Relaxed structures from a DFT study of interstitial H near the interface of amorphous Al2O3 on amorphous InGaZnO4

They can include metastable forms and reference structures, such as a clean host or a free molecule. Learned potentials proposed many of the starting structures, and made any amorphous part.

A periodic cell (Al52Ga20HIn20O158Zn20, charge -1), relaxed in r2SCAN:
271
Lattice="11 0 0 0 11 0 0 0 25.6374" pbc="T T T"
O 0.279 9.819 0.244
Ga 8.355 3.705 0.286
O 7.531 9.531 0.265
In 2.711 3.928 0.589
O 5.741 7.213 0.65
Zn 6.907 0.274 0.696
Zn 3.537 0.484 0.676
In 0.026 6.117 0.811
O 9.074 5.264 1.036
Ga 5.778 5.333 1.083
In 3.626 7.539 1.118
O 5.87 3.222 1.176
O 1.441 7.668 1.168
In 9.341 9.075 1.167
O 3.93 5.399 1.383
O 9.105 2.629 1.623
Zn 0.035 2.866 1.598
O 3.113 2.154 1.667
O 3.328 9.822 1.685
O 0.442 0.91 1.771
Zn 1.437 9.562 1.85
O 0.931 4.5 2.147
O 5.823 0.296 2.384
O 8.798 10.623 2.532
Ga 5.811 2.126 2.586
O 9.553 7.555 2.676
O 6.489 5.575 2.865
Zn 8.571 5.791 2.874
Ga 10.395 0.302 3.126
O 4.358 7.704 3.128
Ga 2.86 2.018 3.47
Zn 8.871 2.887 3.506
O 0.398 9.709 3.534
In 4.286 9.895 3.55
O 7.167 2.113 3.848
O 1.087 6.748 3.814
O 4.608 2.712 3.893
Zn 5.018 4.73 3.941
Ga 1.332 4.898 3.932
Ga 10.724 7.961 4.025
In 7.398 10.94 4.178
O 2.942 0.393 4.276
O 1.626 3.023 4.332
O 9.362 4.562 4.27
Zn 2.921 7.12 4.304
In 6.097 7.342 4.32
O 10.114 1.475 4.518
O 3.224 5.179 4.546
O 6.046 9.411 4.517
Zn 1.598 10.171 5.041
O 7.922 6.937 5.159
O 2.982 8.847 5.153
Ga 5.742 2.455 5.497
O 6.18 4.267 5.53
O 8.77 10.079 5.548
Zn 0.13 2.968 5.647
O 10.685 8.156 5.842
O 0.859 4.9 5.898
O 6.615 0.934 5.978
In 8.295 5.013 5.978
O 5.045 6.832 6.124
In 2.804 4.06 6.36
In 9.791 0.563 6.523
O 4.161 2.35 6.581
Zn 0.312 6.523 6.739
In 8.7 8.261 6.68
O 0.842 10.757 6.741
Zn 2.76 0.931 7.045
O 9.736 2.649 7.047
In 3.891 8.298 6.959
O 1.51 2.526 7.159
O 4.168 10.404 7.321
Zn 5.651 5.398 7.355
O 9.449 6.29 7.437
O 1.765 7.671 7.625
In 6.357 10.841 7.689
O 7.431 4.441 7.803
O 7.044 8.84 7.854
Ga 0.803 9.271 7.865
O 3.992 4.523 8.036
O 8.436 0.432 8.178
In 8.08 2.567 8.519
Ga 4.394 2.72 8.542
O 10.11 9.044 8.622
O 6.065 1.896 8.655
In 0.245 3.06 8.771
Zn 8.546 5.516 9.04
O 3.311 1.18 9.098
O 4.191 8.339 9.072
Ga 3.862 10.236 9.223
O 5.92 6.122 9.254
O 1.939 9.766 9.33
O 10.925 1.137 9.537
Zn 2.242 7.621 9.592
O 9.442 3.813 9.657
In 6.295 8.151 9.678
O 5.667 10.416 9.855
O 1.68 3.903 10.001
In 9.342 10.954 10.035
Zn 1.629 0.531 10.074
Ga 9.978 7.907 10.136
O 8.312 7.068 10.238
Ga 4.673 5.285 10.295
O 4.525 3.419 10.377
O 0.481 6.936 10.394
Zn 6.083 1.308 10.56
O 8.039 1.533 10.602
O 3.188 6.401 10.752
Ga 2.866 3.006 11.182
O 9.743 9.372 11.307
In 1.194 5.325 11.594
O 2.169 1.393 11.675
In 9.199 2.864 11.711
O 3.389 9.351 11.802
O 5.429 5.92 11.99
Zn 7.519 6.279 11.965
Ga 4.221 7.499 11.955
O 5.901 8.473 11.954
O 5.194 1.229 12.239
O 10.968 3.666 12.265
Zn 5.02 10.325 12.329
O 8.12 4.538 12.389
O 2.824 4.227 12.535
O 10.107 1.05 12.732
Ga 0.93 1.261 13.013
Ga 9.797 8.947 13.111
O 8.307 7.751 13.218
Ga 2.296 9.12 13.299
Zn 4.352 4.893 13.404
O 0.549 8.286 13.407
O 3.26 7.352 13.49
O 0.57 5.623 13.63
Ga 5.923 2.036 13.679
O 7.776 2.18 13.755
Ga 6.694 8.441 13.76
O 1.54 10.753 13.886
O 5.87 3.843 14.008
Al 7.752 4.056 14.044
O 6.258 10.196 14.043
Al 0.072 3.995 14.058
O 0.979 2.493 14.329
Al 0.649 6.994 14.637
O 9.498 9.939 14.609
In 9.312 1.073 14.767
O 9.437 3.793 14.829
O 7.473 5.583 15.019
O 3.132 9.241 15.081
O 5.739 7.608 15.206
O 4.13 5.701 15.326
Al 3.654 7.514 15.306
O 5.316 1.45 15.366
O 10.216 7.247 15.614
Al 1.963 10.445 15.625
Al 6.187 10.93 15.65
O 1.982 6.787 15.727
O 3.078 3.409 15.814
Al 5.832 5.687 15.805
O 0.671 4.273 16.044
Al 8.649 6.498 16.032
Al 1.416 2.525 16.068
Al 2.456 5.058 16.066
Al 9.841 8.984 16.089
O 7.825 0.318 16.205
O 2.259 1.003 16.294
O 8.186 8.248 16.345
Al 4.599 2.764 16.399
O 0.494 9.667 16.354
O 10.536 1.878 16.47
Al 9.819 3.581 16.653
O 5.75 4.102 16.76
O 5.535 9.751 16.775
Al 6.513 8.216 16.918
O 8.073 2.813 17.229
O 8.931 5.15 17.174
O 3.963 7.668 17.279
O 6.648 6.388 17.351
Al 7.284 4.331 17.612
O 2.744 10.17 17.686
Al 7.891 1.155 17.76
O 2.518 5.219 17.838
Al 4.201 9.314 17.838
O 4.296 1.943 17.915
O 1.543 2.593 18.033
Al 2.636 1.061 18.133
Al 1.003 9.591 18.066
Al 2.737 6.88 18.326
O 10.32 3.526 18.483
O 10.182 9.101 18.511
O 6.479 0.535 18.63
Al 10.882 1.795 18.606
Al 1.163 4.308 18.644
O 1.378 7.957 18.56
O 9.319 0.814 18.733
O 6.737 8.5 18.697
O 0.875 0.217 18.8
O 0.128 5.754 18.895
Al 7.203 6.788 19.138
Al 9.463 5.057 19.215
O 7.471 4.752 19.32
O 8.944 6.846 19.303
Al 10.697 7.446 19.273
Al 5.117 1.52 19.459
O 4.546 9.353 19.621
Al 9.473 10.301 19.632
Al 6.377 9.966 19.787
O 3.336 0.906 19.878
O 3.47 6.735 19.931
O 1.91 4.217 20.324
O 5.952 6.394 20.344
O 0.445 1.933 20.402
O 5.99 2.81 20.43
O 7.992 10.173 20.495
Al 0.971 0.22 20.696
Al 4.836 7.767 20.735
Al 6.151 4.627 20.785
O 2.067 9.779 20.828
O 5.566 0.36 20.865
O 9.754 4.744 20.946
Al 3.754 10.487 20.94
Al 2.951 5.469 21.046
O 0.086 7.509 21.005
O 10.449 10.378 21.049
O 6.195 8.789 21.428
Al 1.304 2.987 21.461
O 4.381 4.567 21.628
Al 6.603 1.669 21.795
Al 1.654 8.198 21.77
Al 0.03 5.818 21.851
O 3.611 8.252 22.005
O 1.814 6.285 22.108
Al 7.59 9.606 22.129
O 8.261 2.341 22.219
O 7.165 4.845 22.304
Al 8.869 4.214 22.405
O 0.984 0.539 22.497
O 2.688 2.476 22.528
O 0.408 3.955 22.601
O 3.866 10.951 22.747
Al 10.593 10.243 22.844
Al 4.149 3.377 22.928
O 9.062 9.052 22.945
O 7.009 0.121 22.987
O 5.609 2.38 23.115
O 9.733 5.955 23.1
O 0.817 8.961 23.246
Al 2.453 0.85 23.31
O 4.967 6.417 23.604
Al 4.179 7.944 23.634
Al 6.537 5.763 23.703
Al 5.36 10.864 23.724
Al 8.682 1.663 23.829
Al 9.216 7.47 23.801
O 9.947 0.441 24.136
O 7.494 7.2 24.111
O 9.316 3.507 24.166
O 5.426 9.151 24.183
Al 0.137 3.718 24.29
H 0.839 6.817 24.496
O 4.111 3.486 24.696
O 2.971 8.234 24.842
Al 1.144 8.326 24.942
O 2.144 0.494 24.965
Al 5.735 2.648 25.025
O 6.726 4.624 25.102
O 5.191 0.816 25.231
O 7.51 1.951 25.167
O 1.139 4.807 25.192
Al 6.578 8.265 25.195
O 0.407 2.368 25.323
O 9.903 7.694 25.393
Al 0.419 0.609 25.521

A periodic cell (Al52Ga20HIn20O158Zn20, charge -1), relaxed in r2SCAN:
271
Lattice="11 0 0 0 11 0 0 0 25.6374" pbc="T T T"
O 7.554 9.45 0.248
O 0.271 9.895 0.26
Ga 8.235 3.75 0.365
In 2.554 3.921 0.47
Zn 6.898 0.232 0.632
O 5.671 7.167 0.64
Zn 3.534 0.53 0.656
Ga 5.671 5.282 1.056
In 10.914 6.119 1.147
In 3.555 7.485 1.079
O 1.373 7.69 1.128
In 9.4 9.079 1.065
O 5.888 3.218 1.174
O 8.924 5.328 1.15
O 3.816 5.36 1.324
O 3.087 2.178 1.649
O 9.061 2.65 1.638
O 3.333 9.798 1.588
Zn 10.965 2.873 1.658
O 0.405 0.95 1.764
Zn 1.46 9.61 1.845
O 0.903 4.465 2.189
O 5.823 0.268 2.346
O 8.81 10.566 2.505
Ga 5.799 2.1 2.564
O 9.648 7.537 2.552
O 6.371 5.552 2.866
Zn 8.437 5.81 2.995
Ga 10.379 0.281 3.115
O 4.286 7.691 3.088
Ga 2.841 2.005 3.439
Zn 8.844 2.86 3.532
O 0.42 9.712 3.52
In 4.279 9.87 3.471
O 1.065 6.711 3.734
O 7.148 2.069 3.838
O 4.596 2.667 3.889
Zn 4.985 4.672 3.966
Ga 1.338 4.864 3.97
Ga 10.742 7.969 3.981
In 7.38 10.901 4.136
O 2.92 0.346 4.174
O 9.35 4.528 4.291
Zn 2.882 7.108 4.292
In 6.022 7.302 4.287
O 1.637 2.995 4.371
O 10.107 1.45 4.513
O 6.028 9.368 4.456
O 3.207 5.174 4.568
O 7.92 6.874 5.005
O 2.97 8.822 5.146
Zn 1.617 10.177 5.055
Ga 5.72 2.404 5.498
O 6.171 4.216 5.539
O 8.758 10.055 5.51
Zn 0.114 2.949 5.665
O 10.644 8.109 5.784
O 0.848 4.897 5.906
O 6.588 0.874 5.952
In 8.269 4.972 5.986
O 5.057 6.816 6.129
In 2.792 4.028 6.376
In 9.768 0.536 6.516
O 4.146 2.317 6.589
In 8.657 8.222 6.598
Zn 0.284 6.523 6.745
O 0.824 10.734 6.742
O 9.714 2.628 7.042
In 3.885 8.286 6.95
Zn 2.744 0.921 7.101
O 1.491 2.512 7.181
O 4.144 10.389 7.322
Zn 5.641 5.38 7.373
O 9.395 6.292 7.401
O 1.736 7.673 7.625
In 6.354 10.815 7.683
O 7.419 4.425 7.818
O 7.03 8.798 7.804
Ga 0.806 9.285 7.915
O 3.989 4.502 8.027
O 8.431 0.408 8.174
In 8.084 2.552 8.536
Ga 4.405 2.712 8.559
O 6.07 1.88 8.657
O 10.114 9.048 8.651
In 0.244 3.054 8.801
Zn 8.529 5.519 9.047
O 3.327 1.166 9.114
O 4.194 8.318 9.058
Ga 3.871 10.212 9.232
O 5.931 6.11 9.262
O 1.951 9.763 9.357
O 10.944 1.117 9.531
Zn 2.253 7.587 9.586
O 9.443 3.816 9.659
In 6.31 8.142 9.669
O 5.697 10.386 9.813
O 1.681 3.922 10.009
In 9.359 10.937 10.033
Zn 1.647 0.529 10.104
O 8.319 7.075 10.243
Ga 9.986 7.916 10.173
Ga 4.702 5.288 10.341
O 4.527 3.426 10.386
O 0.486 6.929 10.391
Zn 6.107 1.262 10.559
O 8.06 1.522 10.597
O 3.212 6.406 10.764
Ga 2.867 3.034 11.196
O 9.761 9.38 11.34
In 1.183 5.335 11.618
O 2.183 1.417 11.682
In 9.206 2.849 11.741
O 3.41 9.357 11.805
O 5.452 5.928 12.014
Zn 7.55 6.3 11.997
Ga 4.245 7.51 11.966
O 5.923 8.483 11.958
O 5.211 1.222 12.23
O 10.989 3.648 12.275
O 8.149 4.551 12.389
Zn 5.014 10.325 12.396
O 2.826 4.255 12.549
O 10.125 1.04 12.746
Ga 0.946 1.27 13.024
O 8.335 7.778 13.234
Ga 9.82 8.988 13.163
Ga 2.312 9.111 13.308
Zn 4.35 4.913 13.438
O 0.563 8.298 13.426
O 3.277 7.351 13.493
O 0.504 5.648 13.629
Ga 5.937 2.047 13.667
O 7.791 2.184 13.722
Ga 6.718 8.455 13.775
O 1.599 10.768 13.871
O 5.888 3.854 13.993
Al 7.77 4.064 14.042
Al 0.09 3.997 14.076
O 6.272 10.21 14.051
O 1.007 2.495 14.34
Al 0.637 7.005 14.663
O 9.543 9.965 14.673
In 9.326 1.094 14.787
O 9.449 3.749 14.828
O 7.507 5.6 15.004
O 3.177 9.249 15.076
O 5.75 7.616 15.201
O 4.153 5.713 15.344
Al 3.663 7.517 15.323
O 5.325 1.467 15.352
Al 2.025 10.476 15.608
O 1.996 6.784 15.71
O 10.241 7.277 15.688
Al 6.192 10.948 15.66
O 3.099 3.435 15.827
Al 5.862 5.707 15.795
O 0.684 4.284 16.021
Al 1.447 2.54 16.082
Al 2.465 5.076 16.103
Al 8.651 6.534 16.051
O 7.828 0.348 16.206
Al 9.879 9.024 16.196
O 2.312 1.028 16.297
O 8.186 8.287 16.319
O 0.578 9.684 16.327
Al 4.626 2.788 16.396
O 10.58 1.882 16.492
Al 9.859 3.582 16.654
O 5.791 4.117 16.735
O 5.535 9.755 16.764
Al 6.529 8.24 16.906
O 8.108 2.814 17.236
O 8.965 5.148 17.15
O 6.691 6.408 17.321
O 3.967 7.655 17.321
Al 7.314 4.328 17.596
O 2.805 10.205 17.693
Al 7.902 1.161 17.776
O 4.357 1.982 17.921
O 2.523 5.227 17.872
Al 4.232 9.302 17.864
Al 1.085 9.63 18.03
Al 2.7 1.095 18.139
O 1.582 2.609 18.055
Al 2.776 6.865 18.432
O 10.165 9.147 18.352
O 10.364 3.55 18.484
O 1.413 7.991 18.547
O 6.495 0.506 18.625
Al 10.912 1.804 18.612
O 9.335 0.827 18.737
Al 1.204 4.315 18.733
O 6.738 8.516 18.681
O 0.891 0.216 18.805
O 0.169 5.795 18.917
Al 9.483 5.091 19.138
Al 7.218 6.808 19.111
Al 10.702 7.504 19.141
O 8.968 6.887 19.174
O 7.516 4.782 19.286
Al 5.178 1.534 19.47
O 4.557 9.33 19.647
Al 9.485 10.297 19.601
Al 6.378 9.961 19.792
O 3.393 0.916 19.854
O 3.468 6.677 20.04
O 6.025 6.421 20.348
O 0.458 1.929 20.409
O 6.155 2.77 20.402
O 1.854 4.241 20.434
O 8.008 10.125 20.476
Al 0.963 0.228 20.702
Al 6.233 4.618 20.774
Al 4.844 7.723 20.782
O 2.087 9.812 20.826
O 5.583 0.356 20.876
O 9.784 4.837 20.874
O 10.968 7.738 20.876
Al 3.788 10.512 20.926
O 10.432 10.399 21.043
Al 2.95 5.412 21.288
Al 1.238 2.989 21.537
O 4.54 4.516 21.47
O 6.188 8.792 21.477
Al 10.905 6.082 21.609
Al 1.634 8.256 21.723
Al 6.604 1.711 21.854
O 1.627 6.43 22
O 3.584 8.23 22.025
Al 7.584 9.637 22.124
O 8.315 2.332 22.297
O 7.319 4.839 22.28
Al 9.062 4.153 22.374
O 0.969 0.456 22.528
O 2.667 2.377 22.47
O 0.064 3.65 22.657
O 3.858 10.897 22.747
Al 4.001 3.524 22.912
H 2.778 4.707 22.931
Al 10.586 10.265 22.852
O 6.964 0.106 23.003
O 9.832 6.017 23.034
O 9.046 9.108 22.999
O 5.558 2.469 23.105
Al 2.458 0.823 23.29
O 0.74 8.878 23.268
O 5.071 6.432 23.526
Al 4.145 7.882 23.631
Al 6.627 5.722 23.656
Al 5.334 10.801 23.721
Al 9.273 7.488 23.765
Al 8.726 1.762 23.93
O 10 0.54 24.228
O 7.59 7.148 24.201
O 5.35 9.101 24.258
O 9.267 3.567 24.355
Al 0.063 3.874 24.366
O 4.038 3.406 24.734
O 2.817 8.001 24.761
O 2.132 0.488 24.955
Al 5.683 2.628 24.972
Al 1.035 8.383 24.998
O 6.665 4.615 25.091
O 5.177 0.78 25.21
O 7.469 1.919 25.191
O 0.953 5.123 25.201
O 10.252 7.662 25.238
Al 6.55 8.193 25.196
O 0.613 2.555 25.397
Al 0.442 0.722 25.517

A periodic cell (Al52Ga20HIn20O158Zn20, charge -1), relaxed in r2SCAN:
271
Lattice="11 0 0 0 11 0 0 0 25.6374" pbc="T T T"
O 7.605 9.509 0.146
O 0.242 9.936 0.233
Ga 8.322 3.79 0.364
In 2.614 3.954 0.548
Zn 3.505 0.564 0.646
Zn 6.886 0.203 0.679
O 5.732 7.404 0.744
In 9.389 9.078 1.035
O 5.806 3.254 1.108
Ga 5.765 5.501 1.125
In 3.607 7.61 1.051
O 1.416 7.774 1.128
O 3.898 5.467 1.248
In 0.067 6.164 1.207
O 9.236 5.199 1.297
O 9.04 2.584 1.609
Zn 10.944 2.927 1.632
O 3.321 9.862 1.633
O 0.402 0.976 1.749
O 3.084 2.179 1.693
Zn 1.439 9.711 1.828
O 1.036 4.423 2.192
O 5.833 0.3 2.402
Ga 5.78 2.155 2.521
O 8.778 10.586 2.477
O 9.624 7.591 2.56
O 6.431 5.615 2.917
Zn 8.522 5.847 3.014
Ga 10.343 0.318 3.079
O 4.296 7.726 3.106
Ga 2.851 2.022 3.478
Zn 8.838 2.896 3.498
O 0.399 9.754 3.51
In 4.273 9.902 3.508
O 1.017 6.705 3.666
O 7.126 2.141 3.816
O 4.601 2.721 3.882
Zn 5.002 4.722 3.981
Ga 1.36 4.867 3.984
Ga 10.729 8.011 3.977
In 7.369 10.943 4.121
Zn 2.845 7.137 4.228
O 2.938 0.382 4.259
O 9.386 4.518 4.328
In 6.044 7.355 4.309
O 1.659 3.01 4.428
O 10.089 1.475 4.491
O 6.014 9.415 4.518
O 3.213 5.215 4.567
O 7.947 6.9 5.019
Zn 1.588 10.197 5.045
O 2.922 8.821 5.141
Ga 5.743 2.439 5.469
O 6.175 4.256 5.548
O 8.755 10.062 5.484
Zn 0.09 2.99 5.66
O 10.664 8.129 5.782
O 0.864 4.927 5.909
O 6.635 0.928 5.952
In 8.269 4.994 5.991
O 5.077 6.838 6.139
In 2.795 4.037 6.376
In 9.758 0.552 6.48
O 4.167 2.335 6.577
In 8.674 8.245 6.604
O 0.81 10.753 6.739
Zn 0.284 6.537 6.751
In 3.863 8.285 6.93
O 9.722 2.63 7.046
Zn 2.755 0.936 7.055
O 1.496 2.522 7.18
O 4.151 10.394 7.294
Zn 5.642 5.39 7.372
O 9.403 6.304 7.41
O 1.733 7.679 7.624
In 6.354 10.822 7.654
O 7.423 4.426 7.821
O 7.043 8.815 7.808
Ga 0.803 9.294 7.893
O 3.991 4.507 8.036
O 8.434 0.409 8.152
In 8.081 2.546 8.523
Ga 4.407 2.708 8.546
O 10.109 9.04 8.626
O 6.07 1.87 8.653
In 0.245 3.038 8.795
Zn 8.539 5.506 9.045
O 4.183 8.324 9.041
O 3.321 1.164 9.098
Ga 3.868 10.222 9.2
O 5.918 6.112 9.262
O 1.947 9.763 9.341
O 10.937 1.117 9.56
Zn 2.247 7.601 9.585
O 9.442 3.802 9.654
In 6.294 8.145 9.654
O 5.684 10.384 9.807
O 1.689 3.89 10.009
In 9.35 10.919 10.001
Zn 1.646 0.521 10.1
Ga 9.98 7.892 10.135
O 8.311 7.06 10.232
Ga 4.683 5.275 10.319
O 4.532 3.409 10.379
O 0.481 6.913 10.378
Zn 6.102 1.256 10.554
O 8.055 1.501 10.589
O 3.197 6.398 10.754
Ga 2.876 2.999 11.192
O 9.754 9.357 11.303
In 1.194 5.311 11.597
O 2.189 1.384 11.694
In 9.203 2.83 11.722
O 3.387 9.344 11.814
O 5.437 5.912 12.002
Zn 7.527 6.264 11.968
Ga 4.227 7.494 11.961
O 5.901 8.472 11.95
O 5.212 1.207 12.234
O 10.971 3.647 12.262
O 8.126 4.519 12.382
Zn 5.004 10.311 12.373
O 2.835 4.228 12.535
O 10.12 1.036 12.749
Ga 0.943 1.244 13.03
Ga 9.801 8.934 13.106
O 8.309 7.74 13.209
Ga 2.297 9.104 13.314
Zn 4.358 4.885 13.419
O 0.551 8.268 13.408
O 3.268 7.337 13.495
O 0.563 5.607 13.625
Ga 5.929 2.02 13.681
O 7.783 2.161 13.747
Ga 6.697 8.426 13.76
O 1.548 10.736 13.905
O 5.878 3.827 14.004
Al 7.759 4.042 14.04
Al 0.076 3.977 14.057
O 6.256 10.18 14.053
O 1.004 2.49 14.329
Al 0.649 6.973 14.639
O 9.498 9.924 14.602
In 9.316 1.059 14.777
O 9.442 3.772 14.826
O 7.48 5.57 15.011
O 3.136 9.221 15.091
O 5.746 7.593 15.208
O 4.141 5.683 15.332
Al 3.659 7.494 15.314
O 5.322 1.436 15.372
O 10.216 7.229 15.613
Al 1.971 10.426 15.65
O 1.987 6.763 15.72
Al 6.191 10.915 15.662
O 3.087 3.393 15.825
Al 5.843 5.668 15.809
O 0.676 4.258 16.048
Al 8.648 6.48 16.041
Al 1.422 2.51 16.075
Al 2.461 5.04 16.073
Al 9.844 8.967 16.076
O 7.831 0.297 16.212
O 2.267 0.991 16.305
O 8.192 8.237 16.346
Al 4.605 2.746 16.415
O 0.488 9.655 16.365
O 10.546 1.862 16.462
Al 9.826 3.561 16.655
O 5.761 4.084 16.764
O 5.535 9.734 16.781
Al 6.518 8.202 16.919
O 8.082 2.788 17.227
O 8.933 5.126 17.172
O 6.667 6.371 17.346
O 3.969 7.642 17.284
Al 7.294 4.303 17.62
O 2.74 10.147 17.678
Al 7.899 1.135 17.77
O 2.526 5.199 17.843
Al 4.198 9.29 17.84
O 4.304 1.932 17.936
O 1.549 2.581 18.048
Al 2.641 1.044 18.144
Al 1.002 9.574 18.081
Al 2.747 6.857 18.341
O 10.321 3.503 18.487
O 1.386 7.933 18.548
O 10.196 9.084 18.537
O 6.487 0.522 18.641
Al 10.892 1.784 18.634
Al 1.167 4.299 18.648
O 9.329 0.8 18.743
O 6.744 8.478 18.694
O 0.882 0.206 18.812
O 0.12 5.737 18.864
Al 7.21 6.769 19.138
Al 9.467 5.033 19.221
O 7.49 4.719 19.328
O 8.949 6.824 19.315
Al 10.706 7.423 19.264
Al 5.116 1.489 19.484
O 4.544 9.312 19.617
Al 9.482 10.287 19.644
Al 6.381 9.931 19.795
O 3.34 0.857 19.877
O 3.463 6.707 19.95
O 1.88 4.254 20.348
O 5.944 6.36 20.316
O 0.459 1.929 20.427
O 5.996 2.779 20.482
O 8 10.14 20.492
Al 0.98 0.209 20.711
Al 4.85 7.74 20.726
Al 6.176 4.617 20.82
O 2.043 9.739 20.819
O 5.566 0.297 20.864
O 9.797 4.71 20.948
O 0.122 7.461 20.989
Al 3.737 10.433 20.951
Al 2.972 5.453 21.092
O 10.447 10.385 21.067
O 6.221 8.742 21.416
Al 1.312 2.997 21.483
O 4.408 4.563 21.674
Al 6.624 1.593 21.796
Al 0.084 5.775 21.823
Al 1.662 8.171 21.77
O 3.623 8.238 21.982
Al 7.606 9.57 22.135
O 1.842 6.285 22.169
O 8.225 2.39 22.26
O 7.229 4.931 22.295
O 2.726 2.467 22.443
Al 8.882 4.248 22.415
O 0.995 0.499 22.517
O 0.46 3.978 22.652
O 3.793 10.87 22.745
Al 10.604 10.262 22.86
O 7.071 0.084 22.964
Al 4.225 3.329 22.979
O 9.099 9.07 22.968
O 5.425 1.96 23.093
O 9.82 5.941 23.101
Al 2.469 0.895 23.298
O 0.771 8.88 23.259
Al 5.351 0 23.649
Al 4.161 8.027 23.632
Al 6.513 5.666 23.801
O 5.034 6.553 23.774
Al 9.266 7.458 23.764
Al 8.678 1.755 23.87
H 5.7 4.048 23.871
O 7.553 7.211 24.098
O 9.983 0.562 24.172
O 9.316 3.577 24.218
O 5.389 9.242 24.167
Al 0.112 3.963 24.35
O 3.853 3.134 24.73
O 2.834 8.166 24.76
O 2.102 0.536 24.952
Al 5.622 2.564 25.02
Al 1.039 8.441 25
O 7.445 2.033 25.131
Al 6.544 8.271 25.105
O 1.048 5.155 25.233
O 10.275 7.66 25.23
O 5.208 0.743 25.303
O 0.536 2.592 25.37
O 7.015 5.034 25.446
Al 0.407 0.772 25.494
